Relaxed structures: P4/mmm MnIr(110) on Fm-3m Co2FeAl(111)

2 cells of MnIr(110) on 2 of Co2FeAl(111), with [1-10] along [10-1]; the film is strained by +3.4% and −4.0% in the plane and +0.3% along its normal. The learned potential PET-MAD placed the film on the substrate, for up to three pairs of terminations. DFT then relaxed up to 6 Å on each side of the interface, with the rest of the substrate held and the rest of the film rigid, and the same atoms of each slab alone.

The interface (8 Al, 16 Co, 8 Fe, 12 Ir and 12 Mn atoms), relaxed in r2SCAN+rVV10:
56
Lattice="3.9907 0 0 0 6.9121 0 0 0 38.4" pbc="T T F"
Co 0 0 7.435
Co 1.995 3.456 7.435
Al 1.995 1.152 8.25
Al 0 4.608 8.25
Co 0 2.304 9.064
Co 1.995 5.76 9.064
Fe 0 0 9.879
Fe 1.995 3.456 9.879
Co 1.995 1.152 10.694
Co 0 4.608 10.694
Al 0 2.304 11.508
Al 1.995 5.76 11.508
Co 0 0 12.323
Co 1.995 3.456 12.323
Fe 1.995 1.152 13.137
Fe 0 4.608 13.137
Co 0 2.304 13.952
Co 1.995 5.76 13.952
Al 3.989 0.004 14.753
Al 1.997 3.46 14.752
Co 1.988 1.158 15.598
Co 0.007 4.614 15.598
Fe 3.976 2.312 16.391
Fe 2.01 5.768 16.392
Co 0.004 0.012 17.216
Co 1.992 3.468 17.214
Al 1.967 1.163 18.04
Al 0.028 4.622 18.04
Co 3.81 2.31 18.984
Co 2.174 5.765 18.985
Fe 0.297 0.027 19.543
Fe 1.698 3.481 19.536
Ir 0.974 1.782 21.296
Ir 0.989 5.228 21.293
Mn 2.823 0.054 21.42
Mn 3.127 3.508 21.435
Mn 0.964 0.041 23.32
Ir 2.984 1.768 23.307
Mn 0.998 3.497 23.326
Ir 2.968 5.229 23.306
Mn 2.975 0.045 25.275
Ir 0.986 1.772 25.277
Mn 2.977 3.502 25.273
Ir 0.975 5.23 25.277
Mn 0.981 0.044 27.226
Ir 2.976 1.772 27.226
Mn 0.981 3.5 27.226
Ir 2.976 5.228 27.226
Mn 2.976 0.044 29.161
Ir 0.981 1.772 29.161
Mn 2.976 3.5 29.161
Ir 0.981 5.228 29.161
Mn 0.981 0.044 31.096
Ir 2.976 1.772 31.096
Mn 0.981 3.5 31.096
Ir 2.976 5.228 31.096

The strained slab of P4/mmm MnIr(110) alone (12 Ir and 12 Mn atoms), relaxed in r2SCAN+rVV10:
24
Lattice="3.9907 0 0 0 6.9121 0 0 0 23.04" pbc="T T F"
Mn 2.982 0.037 6.557
Mn 2.982 3.493 6.557
Ir 0.987 1.766 6.709
Ir 0.987 5.222 6.709
Mn 0.986 0.038 8.608
Ir 2.982 1.765 8.599
Mn 0.986 3.494 8.608
Ir 2.982 5.221 8.599
Mn 2.982 0.038 10.53
Mn 2.982 3.494 10.53
Ir 0.986 1.766 10.556
Ir 0.986 5.222 10.556
Mn 0.987 0.038 12.487
Ir 2.982 1.766 12.487
Mn 0.987 3.494 12.487
Ir 2.982 5.222 12.487
Mn 2.982 0.038 14.422
Ir 0.987 1.766 14.422
Mn 2.982 3.494 14.422
Ir 0.987 5.222 14.422
Mn 0.987 0.038 16.357
Ir 2.982 1.766 16.357
Mn 0.987 3.494 16.357
Ir 2.982 5.222 16.357
